Relaxed surfaces of Li3PO4 (Pmn21)

Miller indices refer to the conventional cell with roughly a = 6.1 Å, b = 5.2 Å, c = 4.8 Å. A slab's termination, or an adsorbate's site, needn't be the most stable one. Unless it was free, the lattice is the bulk crystal's, which may come from another functional.

A (110) slab (18 Li, 24 O and 6 P atoms), relaxed in r2SCAN:
48
Lattice="4.8303 0 0 0 8.0137 0 0 0 25.21" pbc="T T F"
Li 2.415 7.372 7.195
O 0.545 7.636 7.237
Li 4.825 5.842 7.451
O 2.963 5.598 7.587
O 0.58 2.001 8.134
Li 2.424 2.268 8.092
P 0.039 0.582 8.329
O 3.312 0.622 8.291
O 0.887 5.079 8.91
P 2.432 5.101 8.943
O 2.944 3.67 9.237
Li 0.052 3.408 9.32
O 0.481 0.053 9.725
Li 2.467 7.952 9.946
O 2.904 6.056 10.068
Li 0.05 6.219 10.28
Li 2.458 2.865 11.013
O 0.492 3.028 11.202
Li 0.04 1.131 11.281
O 2.925 0.986 11.517
Li 2.454 5.667 11.916
O 0.518 5.41 12.044
P 0 3.978 12.316
O 3.287 4.003 12.34
O 0.872 0.467 12.87
P 2.415 0.492 12.894
O 2.934 7.073 13.166
Li 0.039 6.816 13.294
O 0.51 3.483 13.693
Li 2.455 3.338 13.929
O 2.907 1.441 14.008
Li 0.043 1.604 14.197
Li 2.465 6.264 14.93
O 0.489 6.427 15.142
Li 0.052 4.531 15.264
O 2.896 4.417 15.485
Li 2.468 1.061 15.89
O 0.529 0.799 15.973
P 0.017 7.382 16.267
O 3.302 7.404 16.3
O 0.896 3.847 16.919
P 2.454 3.888 16.881
Li 0.008 2.201 17.118
O 2.995 2.469 17.076
O 0.548 6.885 17.623
Li 2.41 6.641 17.759
O 2.96 4.847 17.973
Li 0 5.111 18.015

A (010) slab (12 Li, 16 O and 4 P atoms), relaxed in r2SCAN:
32
Lattice="4.8303 0 0 0 6.0868 0 0 0 22.6836" pbc="T T F"
O 2.958 1.764 7.139
O 2.958 4.322 7.139
Li 4.812 1.545 7.191
Li 4.812 4.542 7.191
O 0.89 3.043 7.791
P 2.447 3.043 7.82
Li 2.477 0 7.878
O 0.494 0 8.179
O 2.907 3.043 9.31
Li 0.056 3.043 9.587
P 0.007 0 9.655
O 3.298 0 9.683
O 0.527 1.267 10.368
Li 2.466 1.543 10.433
Li 2.466 4.544 10.433
O 0.527 4.819 10.368
Li 0.05 1.5 12.251
O 2.943 1.776 12.316
O 2.943 4.311 12.316
Li 0.05 4.586 12.251
O 0.883 3.043 13.001
P 2.422 3.043 13.029
Li 2.472 0 13.096
O 0.491 0 13.374
O 2.909 3.043 14.505
Li 0.062 3.043 14.805
P 0.031 0 14.863
O 3.306 0 14.893
O 0.543 1.279 15.545
Li 2.397 1.499 15.493
Li 2.397 4.588 15.493
O 0.543 4.808 15.545

A (230) slab (42 Li, 56 O and 14 P atoms), relaxed in r2SCAN:
112
Lattice="4.8303 0 0 0 21.0267 0 0 0 26.0923" pbc="T T F"
Li 4.825 3.194 7.143
O 2.968 2.912 7.238
Li 2.418 4.724 7.199
O 0.551 4.992 7.285
O 0.885 2.143 8.419
O 2.95 0.704 8.525
P 2.439 2.151 8.467
P 0.04 5.733 8.533
O 3.313 5.78 8.5
O 0.581 7.164 8.611
Li 2.425 7.433 8.619
Li 4.806 0.552 8.67
Li 4.827 11.063 8.67
Li 2.418 12.615 8.705
O 2.964 10.801 8.762
O 0.549 12.863 8.797
O 2.888 2.911 9.751
O 0.479 4.952 9.807
Li 0.048 3.048 9.988
Li 2.467 4.79 9.993
Li 0.054 8.321 10.043
O 2.944 8.595 10.015
O 0.887 10.04 9.961
P 2.432 10.056 9.998
P 0.044 13.606 10.046
O 3.316 13.656 10.017
Li 2.465 20.599 10.045
O 0.587 15.036 10.116
Li 2.429 15.315 10.112
Li 4.808 18.905 10.203
O 2.95 18.704 10.262
O 0.485 20.733 10.302
O 2.904 10.782 11.284
O 0.484 12.827 11.321
Li 2.457 2.175 11.486
Li 0.04 5.719 11.536
Li 0.052 10.904 11.521
Li 2.471 12.671 11.511
Li 0.057 16.201 11.538
O 2.949 16.485 11.493
O 0.888 17.921 11.476
P 2.435 17.949 11.496
P 4.827 0.439 11.584
O 3.287 0.454 11.606
O 0.518 1.892 11.568
Li 2.459 7.469 11.605
O 2.926 5.528 11.737
O 0.493 7.598 11.823
O 2.915 18.648 12.792
O 0.514 20.716 12.834
O 2.933 3.321 12.987
O 0.873 4.76 12.966
P 2.416 4.78 12.994
Li 2.454 10.05 13.026
Li 0.046 13.597 13.049
Li 0.053 18.762 13.023
Li 2.462 20.527 13.044
Li 0.039 3.048 13.067
P 0.001 8.318 13.099
O 3.288 8.338 13.126
O 0.518 9.777 13.106
Li 2.468 15.363 13.069
O 2.929 13.408 13.259
O 0.499 15.476 13.3
O 2.908 5.499 14.269
O 0.51 7.57 14.355
Li 0.044 5.629 14.487
O 2.934 11.206 14.524
O 0.872 12.643 14.486
P 2.412 12.659 14.509
Li 0.056 0.427 14.581
Li 2.467 2.194 14.571
Li 2.456 7.378 14.556
Li 0.042 10.922 14.606
P 0.02 16.176 14.596
O 3.303 16.203 14.616
O 0.534 17.639 14.599
Li 2.472 17.924 14.554
O 2.899 0.271 14.772
O 0.488 2.315 14.809
O 2.901 13.391 15.79
O 0.535 15.42 15.83
Li 2.393 15.219 15.889
Li 2.469 4.777 16.05
Li 0.05 13.526 16.048
Li 0.014 18.809 15.98
O 3.002 19.089 15.977
P 2.459 20.518 16.046
P 0.017 3.042 16.094
O 3.302 3.057 16.131
O 0.529 4.503 16.077
Li 0.052 8.307 16.099
Li 2.463 10.05 16.104
O 0.901 20.469 16.076
O 2.894 8.146 16.285
O 0.473 10.187 16.342
O 2.964 0.235 17.296
O 0.549 2.296 17.331
Li 0.003 0.482 17.387
Li 2.412 2.035 17.422
Li 2.391 12.546 17.422
Li 0.01 5.664 17.474
O 2.996 5.934 17.481
O 0.898 7.318 17.593
P 2.455 7.365 17.56
P 0.024 10.947 17.626
O 0.535 12.393 17.567
O 3.3 10.954 17.674
O 2.966 8.106 18.807
Li 0.003 8.374 18.893
Li 2.409 9.903 18.949
O 0.553 10.186 18.855

A (120) slab (30 Li, 40 O and 10 P atoms), relaxed in r2SCAN:
80
Lattice="4.8303 0 0 0 13.2426 0 0 0 26.7923" pbc="T T F"
Li 4.828 3.602 7.144
O 2.972 3.307 7.204
Li 2.421 5.114 7.378
O 0.553 5.373 7.495
O 2.953 0.966 8.234
O 0.888 2.408 8.288
P 2.442 2.411 8.338
Li 4.81 0.796 8.356
P 0.042 5.966 8.82
O 3.316 6.016 8.792
O 0.583 7.377 9.066
Li 2.428 7.648 9.102
O 2.947 10.989 9.641
Li 4.808 11.195 9.603
Li 2.468 12.902 9.614
O 2.891 3.021 9.7
Li 0.05 3.129 9.949
O 0.486 13.008 9.881
O 0.481 5.041 9.995
Li 2.469 4.86 10.159
Li 0.055 8.358 10.627
O 2.945 8.646 10.619
O 0.885 10.078 10.766
P 2.432 10.1 10.783
P 0.002 0.352 11.237
O 3.292 0.364 11.268
Li 2.46 2.089 11.333
O 0.522 1.799 11.381
Li 0.043 5.602 11.8
O 2.928 5.391 11.976
Li 2.462 7.337 12.069
O 2.914 10.655 12.148
O 0.496 7.433 12.306
Li 0.054 10.748 12.405
O 0.524 12.715 12.395
Li 2.464 12.493 12.578
Li 0.044 2.773 13.004
O 2.937 3.052 12.954
O 0.876 4.483 13.107
P 2.419 4.5 13.135
P 0.004 7.997 13.658
O 3.291 8.014 13.685
O 0.522 9.444 13.838
Li 2.459 9.723 13.788
Li 0.049 0.004 14.214
Li 2.469 1.749 14.387
O 2.939 13.024 14.397
O 2.911 5.064 14.486
O 0.499 1.842 14.644
Li 0.047 5.16 14.723
O 0.513 7.105 14.817
Li 2.458 6.894 14.993
O 2.938 10.698 15.412
Li 0.045 10.408 15.46
O 0.877 12.132 15.524
P 2.417 12.144 15.555
P 0.017 2.396 16.01
O 3.301 2.419 16.027
O 0.53 3.85 16.173
Li 2.47 4.138 16.166
Li 0.054 7.637 16.634
O 2.896 7.455 16.798
Li 2.466 9.368 16.844
O 2.901 12.731 16.911
O 0.475 9.476 17.092
Li 2.393 1.302 17.189
O 0.532 1.507 17.151
Li 0.053 12.837 17.179
Li 0.013 4.849 17.69
O 2.998 5.119 17.726
O 0.9 6.48 18.001
P 2.458 6.531 17.972
Li 2.395 11.701 18.436
P 0.027 10.086 18.454
O 3.303 10.088 18.504
O 0.538 11.53 18.559
O 2.969 7.123 19.297
Li 0.006 7.383 19.414
Li 2.413 8.894 19.648
O 0.557 9.189 19.588
